Relaxed structures from a DFT study of the aqueous equilibrium C2H8O7P2 ⇌ C2H7O7P2⁻ + H⁺; ligand, in any protonation state: 1-hydroxyethane-1,1-diphosphonate

They can include metastable forms and fragments. Learned potentials proposed many of the starting structures.

A dissolved species (2 C, 8 H, 7 O and 2 P atoms, singlet), relaxed in B3LYP-D4 in a continuum of water:
19
pbc="F F F"
O -1.687 1.36 0.938
P -1.564 0.005 0.353
O -1.751 -1.209 1.358
O -2.673 -0.266 -0.731
C 0.104 -0.21 -0.411
C 0.232 0.666 -1.657
O 0.326 -1.559 -0.801
P 1.317 0.261 0.905
O 2.76 0.314 0.264
O 1.1 1.802 1.182
O 1.16 -0.653 2.061
H -0.488 0.33 -2.415
H 0.039 1.721 -1.424
H 1.248 0.572 -2.066
H 0.264 -2.158 -0.038
H 3.239 -0.535 0.249
H -1.036 -1.288 2.023
H 0.145 2.021 1.291
H -2.735 -1.175 -1.08

A dissolved species (2 C, 8 H, 7 O and 2 P atoms, singlet), relaxed in B3LYP-D4 in a continuum of water:
19
pbc="F F F"
O -1.697 1.33 0.891
P -1.561 -0.048 0.366
O -1.751 -1.219 1.418
O -2.655 -0.369 -0.72
C 0.117 -0.29 -0.37
C 0.264 0.542 -1.645
O 0.339 -1.652 -0.708
P 1.313 0.227 0.943
O 2.781 0.129 0.377
O 1.092 1.781 1.156
O 1.145 -0.635 2.134
H -0.431 0.165 -2.408
H 0.047 1.601 -1.457
H 1.291 0.451 -2.027
H 0.291 -2.221 0.078
H 3.029 0.758 -0.326
H -1.037 -1.27 2.088
H 0.137 2.012 1.239
H -2.713 -1.293 -1.029

A dissolved species (2 C, 8 H, 7 O and 2 P atoms, singlet), relaxed in B3LYP-D4 in a continuum of water:
19
pbc="F F F"
O 0.222 -0.526 2.332
P -0.819 -0.827 1.183
O -0.799 -2.404 1.223
O -2.15 -0.19 1.314
C -0.017 -0.263 -0.381
C 1.398 -0.819 -0.556
O -0.895 -0.677 -1.419
P 0.009 1.581 -0.243
O 0.699 1.977 1.009
O -1.491 2.056 -0.396
O 0.59 2.183 -1.583
H 1.366 -1.918 -0.547
H 1.802 -0.485 -1.524
H 2.068 -0.474 0.243
H -0.456 -0.549 -2.277
H 0.552 0.401 2.293
H 1.562 2.22 -1.64
H -1.544 -2.842 0.772
H -2.096 1.555 0.195

A dissolved species (2 C, 8 H, 7 O and 2 P atoms, singlet), relaxed in B3LYP-D4 in a continuum of water:
19
pbc="F F F"
O 2.058 1.071 -0.361
P 0.862 0.593 -1.091
O 1.28 -0.36 -2.279
O 0.045 1.803 -1.693
C -0.278 -0.345 0.019
C 0.202 -1.79 0.178
O -1.572 -0.262 -0.569
P -0.348 0.477 1.68
O -1.173 -0.271 2.648
O 1.142 0.676 2.156
O -0.826 1.97 1.406
H 1.224 -1.829 0.583
H -0.468 -2.323 0.868
H 0.186 -2.297 -0.797
H 0.571 -0.693 -2.861
H -0.775 1.586 -2.175
H -2.115 -1.003 -0.253
H 1.742 0.928 1.405
H -1.757 2.068 1.137

A dissolved species (2 C, 8 H, 7 O and 2 P atoms, singlet), relaxed in B3LYP-D4 in a continuum of water:
19
pbc="F F F"
O -2.148 1.482 0.472
P -1.113 1.16 -0.527
O -1.637 0.794 -1.982
O -0.181 2.402 -0.821
C -0.012 -0.249 -0.059
C -0.819 -1.551 -0.008
O 1.06 -0.302 -0.999
P 0.803 0.025 1.572
O -0.118 0.121 2.715
O 1.792 -1.202 1.743
O 1.681 1.338 1.439
H -1.645 -1.475 0.712
H -0.166 -2.386 0.281
H -1.238 -1.762 -1.004
H -2.34 0.121 -2.027
H 0.785 -0.822 -1.773
H 2.309 1.378 0.694
H 0.536 2.263 -1.467
H 2.452 -1.335 1.038

A dissolved species with 12 outer waters (2 C, 32 H, 19 O and 2 P atoms, singlet), relaxed in B3LYP-D4 in a continuum of water:
55
pbc="F F F"
O -3.134 2.333 0.64
P -2.355 1.24 -0.003
O -1.986 0.044 0.936
O -3.153 0.596 -1.188
C -0.779 1.848 -0.77
C -1.111 2.879 -1.85
O -0.167 0.725 -1.416
P 0.48 2.522 0.409
O 1.632 3.09 -0.478
O -0.103 3.802 1.092
O 0.919 1.453 1.359
H -1.813 2.448 -2.576
H -1.564 3.775 -1.405
H -0.193 3.171 -2.378
H 0.077 0.047 -0.765
H 2.339 2.409 -0.815
H -1.55 0.223 1.894
H -0.779 3.628 1.851
H -2.781 -0.223 -1.664
O -0.922 -3.904 2.062
H -0.317 -4.653 1.953
H -0.934 -3.452 1.186
O 2.801 -1.679 3.246
H 2.887 -1.237 2.364
H 3.292 -2.51 3.161
O -0.84 0.433 3.104
H -0.523 -0.466 3.411
H -0.061 0.838 2.651
O 1.706 -2.11 -0.969
H 0.763 -2.216 -0.676
H 2.069 -3.006 -1.027
O -0.895 -2.288 -0.168
H -1.205 -1.494 0.317
H -1.415 -2.242 -1.002
O 2.867 -0.364 0.819
H 2.461 -1.03 0.213
H 2.133 0.262 1.032
O 0.102 -1.979 3.806
H 1.067 -1.919 3.603
H -0.246 -2.672 3.197
O -0.479 -1.227 -4.389
H -0.292 -2.057 -4.853
H 0.386 -0.94 -4.014
O -1.883 3.269 2.861
H -2.507 2.944 2.167
H -1.59 2.455 3.309
O 1.8 -0.238 -3.048
H 1.855 -0.976 -2.398
H 1.137 0.353 -2.633
O -2.308 -1.54 -2.42
H -3.048 -2.04 -2.799
H -1.65 -1.419 -3.159
O 3.395 1.416 -1.256
H 3.027 0.91 -2.011
H 3.386 0.765 -0.513

A dissolved species with 12 outer waters (2 C, 32 H, 19 O and 2 P atoms, singlet), relaxed in B3LYP-D4 in a continuum of water:
55
pbc="F F F"
O -0.396 3.212 -0.155
P -0.809 1.879 -0.714
O -1.455 0.924 0.344
O -1.85 2.021 -1.855
C 0.683 1.022 -1.41
C 1.037 1.653 -2.76
O 0.377 -0.346 -1.644
P 2.132 1.191 -0.248
O 3.448 0.939 -1.034
O 2.233 2.739 0.064
O 1.963 0.323 0.956
H 0.195 1.529 -3.454
H 1.255 2.724 -2.656
H 1.919 1.151 -3.18
H 0.197 -0.847 -0.81
H 3.781 -0.045 -1.169
H -0.98 0.848 1.272
H 1.334 3.163 0.113
H -2.331 1.16 -2.215
O -0.224 0.802 2.545
H 0.661 0.634 2.142
H -0.232 1.767 2.771
O -0.108 5.453 -1.794
H -0.244 4.661 -1.23
H -0.997 5.692 -2.095
O -3.313 -2.876 1.252
H -2.625 -2.503 1.854
H -4.049 -3.124 1.831
O -3.076 -0.023 -2.661
H -3.404 -0.39 -1.793
H -2.458 -0.684 -3.011
O 1.156 -4.137 -0.865
H 1.869 -4.618 -0.419
H 0.911 -3.405 -0.245
O -1.268 -1.822 2.735
H -1.053 -0.88 2.887
H -0.931 -2.316 3.521
O -3.814 -0.562 -0.156
H -3.693 -1.432 0.297
H -3.056 -0.024 0.148
O -0.293 3.52 2.633
H -0.416 3.532 1.659
H -1.097 3.92 2.997
O 2.091 -2.296 -2.717
H 1.781 -3.033 -2.139
H 1.509 -1.545 -2.467
O 4.235 -1.417 -1.415
H 5.017 -1.426 -1.989
H 3.489 -1.811 -1.958
O 0.422 -1.947 0.571
H -0.213 -1.983 1.327
H 1.106 -1.301 0.851
O -0.365 -3.322 4.853
H -0.652 -2.998 5.722
H 0.603 -3.347 4.911

A dissolved species with 12 outer waters (2 C, 32 H, 19 O and 2 P atoms, singlet), relaxed in B3LYP-D4 in a continuum of water:
55
pbc="F F F"
O -1.572 1.969 1.628
P -1.407 0.745 0.791
O -1.76 -0.591 1.546
O -2.368 0.752 -0.443
C 0.298 0.612 0.074
C 0.587 1.911 -0.688
O 0.296 -0.449 -0.877
P 1.645 0.306 1.322
O 2.989 0.411 0.551
O 1.716 1.542 2.278
O 1.426 -1.002 2.022
H -0.193 2.083 -1.443
H 0.619 2.771 -0.009
H 1.555 1.825 -1.2
H 0.281 -1.348 -0.46
H 3.249 -0.303 -0.186
H -1.352 -0.752 2.471
H 0.99 1.623 3.006
H -2.488 -0.115 -1.009
O 1.757 -3.245 -3.74
H 2.026 -3.517 -2.831
H 0.884 -3.642 -3.876
O -0.579 -1.007 3.787
H 0.281 -1.147 3.315
H -0.782 -1.825 4.265
O -2.747 -1.349 -1.804
H -2.636 -2.082 -1.148
H -2.035 -1.472 -2.452
O -2.334 -3.014 0.325
H -2.996 -3.615 0.699
H -2.328 -2.217 0.897
O 0.432 -2.899 0.309
H 0.707 -2.416 1.119
H -0.51 -3.152 0.416
O -2.8 3.145 -1.919
H -2.7 2.278 -1.474
H -3.751 3.232 -2.083
O 2.568 -3.678 -1.131
H 2.988 -4.49 -0.809
H 1.769 -3.534 -0.564
O 1.857 -0.519 -3.18
H 1.736 -1.452 -3.476
H 1.229 -0.417 -2.432
O 3.691 -1.163 -1.254
H 3.15 -0.87 -2.032
H 3.396 -2.095 -1.11
O -1.924 4.445 0.41
H -1.778 3.612 0.911
H -2.259 4.122 -0.456
O 0.536 5.622 0.078
H -0.359 5.213 0.192
H 0.391 6.57 0.211
O -0.183 1.775 3.98
H -0.374 0.843 4.215
H -0.836 1.967 3.267

A dissolved species with 12 outer waters (2 C, 32 H, 19 O and 2 P atoms, singlet), relaxed in B3LYP-D4 in a continuum of water:
55
pbc="F F F"
O -2.172 1.512 0.842
P -1.309 1.065 -0.285
O -2.118 0.474 -1.508
O -0.495 2.258 -0.878
C -0.135 -0.281 0.225
C -0.907 -1.59 0.439
O 0.882 -0.438 -0.761
P 0.722 0.16 1.806
O -0.155 -0.055 2.991
O 1.978 -0.774 1.873
O 1.19 1.651 1.716
H -1.73 -1.455 1.149
H -0.229 -2.365 0.827
H -1.32 -1.935 -0.517
H -2.915 -0.148 -1.282
H 0.632 -1.13 -1.433
H 1.91 1.931 1.037
H 0.32 2.09 -1.481
H 2.797 -0.542 1.297
O -1.774 -3.786 3.514
H -1.655 -4.071 2.596
H -0.899 -3.407 3.78
O 4.05 -0.12 0.514
H 4.105 -0.597 -0.329
H 3.821 0.812 0.275
O -4.069 -1.054 -0.9
H -4.88 -0.821 -1.378
H -4.236 -0.799 0.052
O 3.017 2.357 0.059
H 3.426 3.244 0.233
H 2.646 2.371 -0.85
O 4.158 4.748 0.643
H 3.498 5.425 0.861
H 4.665 5.131 -0.091
O 0.448 -2.421 4.358
H 1.314 -2.703 4.026
H 0.277 -1.563 3.905
O 0.357 -2.168 -2.738
H 1.174 -2.349 -3.227
H -0.169 -1.57 -3.321
O 0.87 1.471 -4.797
H 0.127 0.845 -4.616
H 1.489 0.976 -5.356
O -2.713 -1.141 3.599
H -2.503 -2.1 3.543
H -1.866 -0.705 3.364
O -4.272 -0.081 1.596
H -3.813 -0.577 2.317
H -3.594 0.588 1.342
O 1.611 1.743 -2.22
H 1.43 1.669 -3.195
H 1.558 0.83 -1.857
O -1.133 -0.239 -4.006
H -1.528 0.086 -3.166
H -1.881 -0.452 -4.585

A dissolved species with 12 outer waters (2 C, 32 H, 19 O and 2 P atoms, singlet), relaxed in B3LYP-D4 in a continuum of water:
55
pbc="F F F"
O -2.407 0.747 0.568
P -1.474 0.412 -0.539
O -2.146 0.406 -1.968
O -0.319 1.461 -0.637
C -0.706 -1.268 -0.359
C -1.756 -2.357 -0.61
O 0.405 -1.408 -1.236
P 0.02 -1.467 1.325
O -1.018 -1.455 2.395
O 0.79 -2.834 1.288
O 1.056 -0.316 1.539
H -2.638 -2.229 0.029
H -1.317 -3.346 -0.421
H -2.075 -2.314 -1.661
H -3.074 -0.041 -2.013
H 0.156 -1.217 -2.168
H 1.814 -0.183 0.852
H 0.453 1.338 -1.316
H 1.725 -2.823 0.868
O -0.115 -0.425 -3.793
H -0.285 -0.935 -4.599
H -0.981 -0.075 -3.507
O 3.17 -2.706 0.302
H 3.267 -3.198 -0.529
H 3.242 -1.753 0.054
O 0.011 2.83 1.894
H -0.41 2.189 2.515
H -0.058 2.405 1.018
O -1.223 1.036 3.642
H -1.172 0.14 3.237
H -0.739 0.957 4.478
O 2.948 0 -0.15
H 3.484 0.802 0.077
H 2.492 0.245 -0.988
O 3.167 3.337 -2.137
H 3.569 3.075 -1.273
H 3.913 3.427 -2.748
O -4.481 -0.669 -1.985
H -4.67 -0.783 -1.015
H -4.454 -1.566 -2.351
O 2.635 3.243 2.423
H 2.855 2.718 3.208
H 1.671 3.062 2.254
O -4.77 -0.62 0.721
H -3.971 -0.041 0.721
H -4.484 -1.374 1.284
O 4.1 2.413 0.317
H 5.038 2.526 0.536
H 3.592 2.745 1.107
O 1.606 1.155 -2.252
H 1.253 0.78 -3.081
H 2.14 1.972 -2.428
O -3.597 -2.469 2.485
H -2.665 -2.153 2.423
H -3.562 -3.395 2.204

A dissolved species with 12 outer waters (2 C, 32 H, 19 O and 2 P atoms, singlet), relaxed in B3LYP-D4 in a continuum of water:
55
pbc="F F F"
O -1.799 0.875 1.442
P -0.943 0.764 0.227
O -1.756 0.778 -1.117
O 0.054 1.963 0.111
C 0.042 -0.81 0.154
C -0.909 -1.999 0.348
O 0.712 -0.863 -1.109
P 1.388 -0.879 1.427
O 0.919 -0.518 2.793
O 1.923 -2.355 1.386
O 2.562 0.002 0.882
H -1.308 -2.021 1.37
H -0.368 -2.935 0.157
H -1.751 -1.933 -0.354
H -2.611 0.196 -1.185
H 0.088 -1.136 -1.844
H 2.733 0.915 1.309
H 0.705 1.937 -0.682
H 2.245 -2.683 0.478
O -3.866 -0.634 -1.27
H -4.561 -0.167 -1.759
H -4.159 -0.634 -0.315
O -0.753 -1.584 -3.211
H -0.179 -2.026 -3.854
H -0.973 -0.704 -3.613
O -4.311 -0.402 1.355
H -4.131 -1.203 1.901
H -3.484 0.122 1.435
O 0.999 2.298 -4.41
H 1.351 2.1 -3.509
H 1.593 1.836 -5.02
O -1.668 -0.61 3.783
H -1.827 -0.01 3.022
H -0.724 -0.826 3.642
O -3.541 -2.47 3.072
H -3.125 -3.212 2.606
H -2.788 -1.9 3.372
O 3.021 2.312 1.925
H 2.223 2.415 2.516
H 3.784 2.274 2.522
O 1.713 1.694 -1.829
H 2.576 2.04 -1.476
H 1.713 0.722 -1.713
O -1.385 0.968 -3.932
H -1.49 1.137 -2.976
H -0.556 1.444 -4.177
O 2.539 -3.01 -1.056
H 1.976 -2.273 -1.378
H 3.445 -2.775 -1.313
O 0.808 2.18 3.431
H 0.763 1.206 3.29
H 0.95 2.293 4.383
O 3.849 2.881 -0.704
H 3.586 2.792 0.238
H 4.704 2.429 -0.769

A dissolved species (2 C, 7 H, 7 O and 2 P atoms, charge -1, singlet), relaxed in B3LYP-D4 in a continuum of water:
18
pbc="F F F"
O 0.528 -2.044 1.606
P 0.685 -0.496 1.213
O -0.087 0.393 2.153
O 2.153 -0.238 1.011
C -0.086 -0.307 -0.469
C -1.548 -0.744 -0.504
O 0.631 -1.079 -1.435
P 0.073 1.483 -0.906
O 1.642 1.753 -0.848
O -0.482 1.909 -2.208
O -0.607 2.26 0.3
H -2.155 -0.149 0.192
H -1.954 -0.623 -1.519
H -1.623 -1.804 -0.219
H 1.587 -0.975 -1.293
H 2.098 1.193 -0.163
H -0.357 -2.29 1.927
H -0.498 1.76 1.163

A dissolved species (2 C, 7 H, 7 O and 2 P atoms, charge -1, singlet), relaxed in B3LYP-D4 in a continuum of water:
18
pbc="F F F"
O -1.408 1.823 0.846
P -1.553 0.273 0.511
O -2.879 0.01 -0.088
O -1.326 -0.545 1.844
C -0.094 -0.149 -0.534
C -0.189 -1.609 -0.989
O -0.14 0.756 -1.64
P 1.471 0.125 0.443
O 1.4 1.723 0.771
O 1.284 -0.548 1.78
O 2.658 -0.179 -0.407
H -1.124 -1.774 -1.543
H -0.156 -2.298 -0.134
H 0.66 -1.838 -1.652
H -0.477 2.101 1.008
H -0.337 -0.632 2.047
H 0.513 0.473 -2.3
H 1.697 2.287 0.036

A dissolved species (2 C, 7 H, 7 O and 2 P atoms, charge -1, singlet), relaxed in B3LYP-D4 in a continuum of water:
18
pbc="F F F"
O -0.79 -0.899 -2.392
P -0.219 -1.206 -0.924
O 1.107 -1.917 -0.991
O -1.33 -1.831 -0.128
C 0.11 0.454 -0.149
C -1.133 1.343 -0.118
O 1.175 1.054 -0.89
P 0.713 0.092 1.559
O -0.449 -0.766 2.224
O 1.067 1.258 2.397
O 1.967 -0.859 1.345
H -1.943 0.88 0.461
H -0.887 2.314 0.34
H -1.487 1.518 -1.144
H 1.266 1.981 -0.617
H -0.109 -0.665 -3.047
H -0.924 -1.328 1.55
H 1.865 -1.423 0.524

A dissolved species (2 C, 7 H, 7 O and 2 P atoms, charge -1, singlet), relaxed in B3LYP-D4 in a continuum of water:
18
pbc="F F F"
O 1.234 1.211 -1.653
P 1.037 -0.235 -1.018
O 2.307 -0.698 -0.424
O 0.463 -1.154 -2.186
C -0.393 -0.166 0.116
C -0.885 -1.582 0.449
O -1.407 0.574 -0.58
P 0.001 0.737 1.708
O 1.043 1.913 1.305
O 0.743 -0.162 2.641
O -1.316 1.346 2.1
H -0.071 -2.207 0.842
H -1.294 -2.055 -0.454
H -1.68 -1.529 1.207
H 0.429 1.6 -2.043
H 1.067 -1.306 -2.936
H -1.911 1.061 0.099
H 0.635 2.654 0.827

A dissolved species (2 C, 7 H, 7 O and 2 P atoms, charge -1, singlet), relaxed in B3LYP-D4 in a continuum of water:
18
pbc="F F F"
O 0.278 -1.306 1.987
P -0.785 -0.459 1.159
O -1.272 0.67 1.978
O -1.906 -1.492 0.696
C -0.026 -0.006 -0.441
C -1.102 0.445 -1.439
O 0.636 -1.191 -0.906
P 1.251 1.35 -0.262
O 1.978 1.087 1.164
O 2.219 1.073 -1.377
O 0.578 2.677 -0.138
H -0.622 0.808 -2.36
H -1.751 -0.404 -1.695
H -1.72 1.255 -1.027
H 0.663 -2.062 1.508
H -2.427 -1.89 1.417
H 1.411 -0.894 -1.42
H 2.598 0.338 1.157

A dissolved species with 12 outer waters (2 C, 31 H, 19 O and 2 P atoms, charge -1, singlet), relaxed in B3LYP-D4 in a continuum of water:
54
pbc="F F F"
O 0.37 -2.161 1.35
P 0.814 -0.648 1.421
O 0.298 0.047 2.672
O 2.306 -0.629 1.205
C -0.05 0.216 0.009
C -1.57 0.036 0.114
O 0.341 -0.314 -1.257
P 0.29 2.044 0.073
O 1.822 2.325 -0.083
O -0.464 2.798 -0.967
O -0.143 2.468 1.539
H -1.98 0.522 1.007
H -2.046 0.47 -0.775
H -1.814 -1.032 0.152
H 1.306 -0.546 -1.305
H 2.477 2.138 0.724
H -0.578 -2.451 1.662
H -0.048 1.711 2.182
O -2.259 -0.58 3.501
H -1.337 -0.318 3.262
H -2.236 -0.739 4.457
O 2.966 -0.962 -1.425
H 3.164 -0.102 -1.861
H 2.994 -0.793 -0.455
O 0.184 1.457 -3.429
H -0.011 2.179 -2.8
H 0.183 0.682 -2.827
O -1.917 -2.936 2.103
H -2.418 -3.027 1.254
H -2.252 -2.135 2.571
O 1.618 -3.573 -0.796
H 2.146 -2.845 -1.171
H 1.234 -3.181 0.015
O 3.004 1.599 -2.581
H 2.165 1.548 -3.083
H 2.713 1.965 -1.722
O -3.138 2.809 -1.575
H -2.191 2.832 -1.297
H -3.362 3.73 -1.776
O -2.984 -3.29 -0.393
H -2.205 -3.14 -0.989
H -3.257 -4.205 -0.559
O -0.817 -2.772 -2.014
H -0.031 -3.266 -1.694
H -0.56 -1.846 -1.815
O 2.036 1.638 4.157
H 1.503 2.404 4.418
H 1.401 1.024 3.723
O 3.407 1.726 1.76
H 2.998 1.903 2.642
H 3.189 0.767 1.619
O -2.664 1.314 -3.925
H -2.912 1.834 -3.129
H -1.686 1.306 -3.89

A dissolved species with 12 outer waters (2 C, 31 H, 19 O and 2 P atoms, charge -1, singlet), relaxed in B3LYP-D4 in a continuum of water:
54
pbc="F F F"
O -0.151 -1.793 1.986
P -0.032 -0.239 2.196
O -0.923 0.263 3.314
O 1.437 0.117 2.297
C -0.666 0.6 0.651
C -2.147 0.318 0.404
O 0.047 0.175 -0.505
P -0.388 2.407 0.911
O 1.172 2.536 1.158
O -0.81 3.321 -0.18
O -1.15 2.742 2.259
H -2.771 0.679 1.23
H -2.466 0.813 -0.524
H -2.302 -0.764 0.294
H 1.035 0.309 -0.473
H 1.53 1.734 1.639
H -1.091 -2.251 2.027
H -1.169 1.956 2.879
O -0.193 1.132 -3.125
H 0.285 1.988 -3.003
H -0.265 0.795 -2.206
O -3.465 -0.812 3.401
H -3.655 -1.061 4.318
H -2.572 -0.388 3.429
O -2.569 -3.221 -0.682
H -1.659 -2.992 -0.997
H -2.715 -4.135 -0.969
O 3.425 2.872 -1.416
H 4.13 2.895 -2.08
H 3.235 1.911 -1.272
O -2.383 -2.947 2.036
H -2.962 -2.249 2.426
H -2.594 -3.025 1.072
O 0.93 3.563 -2.414
H 1.835 3.375 -2.071
H 0.359 3.574 -1.618
O 1.698 -0.978 -3.292
H 1.085 -0.219 -3.416
H 1.152 -1.623 -2.794
O 2.656 0.301 -1.009
H 2.488 -0.221 -1.83
H 3.098 -0.298 -0.364
O -0.032 -2.41 -1.477
H 0.61 -2.847 -0.868
H -0.103 -1.502 -1.104
O 3.407 -1.265 1.08
H 4.235 -1.237 1.583
H 2.731 -0.78 1.623
O 1.648 -3.376 0.528
H 1.002 -2.954 1.131
H 2.423 -2.779 0.616
O -2.504 2.796 -2.395
H -2.026 3.015 -1.569
H -1.886 2.18 -2.836

A dissolved species with 12 outer waters (2 C, 31 H, 19 O and 2 P atoms, charge -1, singlet), relaxed in B3LYP-D4 in a continuum of water:
54
pbc="F F F"
O -0.63 -1.931 2.485
P -0.951 -0.434 2.094
O -2.235 0.079 2.707
O 0.284 0.4 2.363
C -1.224 -0.418 0.25
C -2.462 -1.235 -0.13
O -0.117 -0.972 -0.447
P -1.456 1.356 -0.205
O -0.21 2.106 0.427
O -1.586 1.671 -1.649
O -2.75 1.81 0.593
H -3.357 -0.882 0.395
H -2.637 -1.173 -1.212
H -2.289 -2.288 0.136
H 0.738 -0.463 -0.375
H 0.131 1.625 1.25
H -1.418 -2.583 2.556
H -2.804 1.371 1.484
O 2.418 2.803 -0.364
H 1.465 2.806 -0.154
H 2.491 3.227 -1.256
O 2.921 -0.258 2.161
H 1.975 -0.017 2.31
H 3.399 0.604 2.133
O 0.559 1.892 -3.499
H -0.149 1.818 -2.825
H 1.069 1.049 -3.435
O -2.625 -3.551 2.671
H -3.372 -2.915 2.833
H -2.565 -4.092 3.474
O -4.397 -1.527 2.968
H -4.75 -1.415 3.863
H -3.648 -0.88 2.899
O 2.35 3.829 -2.889
H 1.69 3.138 -3.169
H 3.138 3.657 -3.426
O 2.035 -0.457 -3.28
H 2.274 -0.391 -2.331
H 1.284 -1.092 -3.289
O 2.343 0.043 -0.535
H 2.405 1.029 -0.539
H 2.676 -0.211 0.357
O 4.107 2.224 1.751
H 3.985 2.881 2.453
H 3.534 2.531 1.01
O -2.352 -0.132 -3.722
H -1.695 -0.841 -3.563
H -2.166 0.508 -3.006
O 1.982 -2.957 1.79
H 1.07 -2.677 1.998
H 2.496 -2.132 1.874
O -0.303 -1.945 -2.979
H -0.3 -1.675 -2.027
H -0.372 -2.911 -2.979

A dissolved species with 12 outer waters (2 C, 31 H, 19 O and 2 P atoms, charge -1, singlet), relaxed in B3LYP-D4 in a continuum of water:
54
pbc="F F F"
O 0.023 -1.431 1.621
P -1.095 -0.705 0.796
O -1.652 0.447 1.56
O -2.183 -1.776 0.415
C -0.409 -0.195 -0.831
C -1.454 0.633 -1.589
O -0.112 -1.41 -1.534
P 1.184 0.77 -0.69
O 2.214 -0.153 0.089
O 1.637 0.978 -2.116
O 0.994 1.997 0.168
H -1.079 0.849 -2.6
H -2.395 0.072 -1.677
H -1.652 1.585 -1.08
H 0.499 -2.259 1.202
H -2.645 -2.172 1.236
H 0.164 -1.191 -2.439
H 2.546 -0.977 -0.378
O 3.051 -2.354 -1.118
H 4.001 -2.521 -1.022
H 2.914 -2.054 -2.057
O -1.349 3.142 1.034
H -0.474 2.888 0.664
H -1.692 2.26 1.288
O -0.823 0.948 4.113
H 0.088 1.205 3.848
H -1.245 0.807 3.235
O 1.187 -3.464 0.652
H 0.509 -3.861 0.053
H 1.882 -3.139 0.037
O 1.599 1.739 2.88
H 2.292 1.063 2.914
H 1.38 1.818 1.922
O 2.49 -1.202 -3.493
H 3.241 -0.99 -4.066
H 2.23 -0.346 -3.065
O -2.804 4.144 -1.069
H -2.858 5.097 -0.905
H -2.283 3.789 -0.306
O -3.253 -2.632 2.627
H -2.565 -2.372 3.292
H -3.328 -3.597 2.701
O 0.792 3.087 -3.6
H 1.461 3.229 -4.286
H 1.097 2.283 -3.107
O 1.275 4.467 -1.166
H 1.23 3.644 -0.634
H 1.104 4.142 -2.076
O -0.716 -4.117 -1.232
H -1.593 -4.29 -0.858
H -0.698 -3.148 -1.39
O -1.114 -1.867 4.224
H -0.552 -1.965 3.432
H -1.062 -0.897 4.382

A dissolved species with 12 outer waters (2 C, 31 H, 19 O and 2 P atoms, charge -1, singlet), relaxed in B3LYP-D4 in a continuum of water:
54
pbc="F F F"
O -0.811 -1.99 1.065
P -1.865 -0.985 0.472
O -2.203 0.033 1.513
O -3.092 -1.822 -0.033
C -1.214 -0.222 -1.064
C -2.303 0.642 -1.717
O -0.846 -1.3 -1.944
P 0.315 0.82 -0.795
O 1.169 0.168 0.373
O 1.038 0.721 -2.119
O -0.074 2.202 -0.334
H -1.892 1.147 -2.603
H -3.139 0.003 -2.033
H -2.678 1.405 -1.024
H -0.437 -2.688 0.443
H -3.541 -2.384 0.706
H -0.194 -0.936 -2.573
H 1.689 -0.69 0.159
O -2.22 2.834 1.281
H -2.426 1.895 1.46
H -1.438 2.74 0.693
O 3.235 -0.869 -2.556
H 2.426 -0.311 -2.464
H 3.972 -0.222 -2.468
O 5.086 1.224 -2.317
H 4.342 1.88 -2.282
H 5.491 1.259 -1.437
O -0.096 4.082 -2.399
H 0.823 3.978 -2.694
H -0.169 3.427 -1.67
O 0.112 0.534 3.015
H -0.777 0.489 2.602
H 0.693 0.413 2.239
O -4.144 -3.119 1.922
H -3.764 -2.608 2.688
H -3.779 -4.014 1.999
O -0.398 -1.756 4.492
H -0.023 -2.522 4.031
H -0.108 -0.975 3.958
O 2.136 3.762 0.225
H 1.318 3.217 0.137
H 2.628 3.355 0.953
O 2.863 2.835 -2.331
H 2.215 2.094 -2.342
H 2.736 3.226 -1.437
O 2.542 -1.945 -0.162
H 2.909 -1.665 -1.04
H 1.888 -2.644 -0.369
O -3.091 -1.423 3.768
H -2.192 -1.654 4.099
H -2.895 -0.774 3.059
O 0.285 -3.517 -0.75
H -0.105 -2.929 -1.435
H 0.003 -4.421 -0.958

A dissolved species with 12 outer waters (2 C, 31 H, 19 O and 2 P atoms, charge -1, singlet), relaxed in B3LYP-D4 in a continuum of water:
54
pbc="F F F"
O -0.029 -2.884 1.387
P -1.193 -2.01 0.815
O -1.554 -0.93 1.774
O -2.364 -3.019 0.527
C -0.709 -1.313 -0.822
C -1.953 -0.75 -1.528
O -0.149 -2.381 -1.607
P 0.562 0.035 -0.675
O 1.594 -0.421 0.447
O 1.236 0.065 -2.032
O -0.101 1.297 -0.208
H -1.652 -0.243 -2.456
H -2.631 -1.575 -1.786
H -2.489 -0.033 -0.896
H 0.459 -3.534 0.784
H -3.294 -2.601 0.389
H 0.344 -1.972 -2.341
H 2.247 -1.172 0.212
O 2.111 1.31 2.617
H 1.88 2.142 2.14
H 2.034 0.634 1.912
O -1.243 3.438 2.632
H -1.046 2.547 3.013
H -0.427 3.65 2.133
O 1.113 3.366 1.036
H 1.748 3.761 0.394
H 0.683 2.63 0.532
O 3.278 -2.297 -0.145
H 3.446 -2.074 -1.094
H 2.752 -3.123 -0.171
O 2.836 4.256 -0.943
H 2.648 3.587 -1.649
H 3.768 4.124 -0.714
O 2.259 2.43 -2.91
H 1.865 1.581 -2.585
H 1.599 2.798 -3.516
O -3.948 0.371 1.506
H -3.118 -0.108 1.73
H -3.6 1.155 1.017
O -2.546 2.47 0.338
H -1.751 1.979 0.029
H -2.216 2.898 1.161
O -0.496 0.92 3.553
H 0.452 1.022 3.302
H -0.844 0.255 2.92
O 1.303 -4.303 -0.323
H 1.162 -5.253 -0.454
H 0.822 -3.836 -1.042
O 3.442 -1.348 -2.701
H 2.616 -0.83 -2.518
H 3.198 -1.978 -3.395
O -4.68 -1.925 0.263
H -4.52 -1.009 0.621
H -4.905 -1.801 -0.672
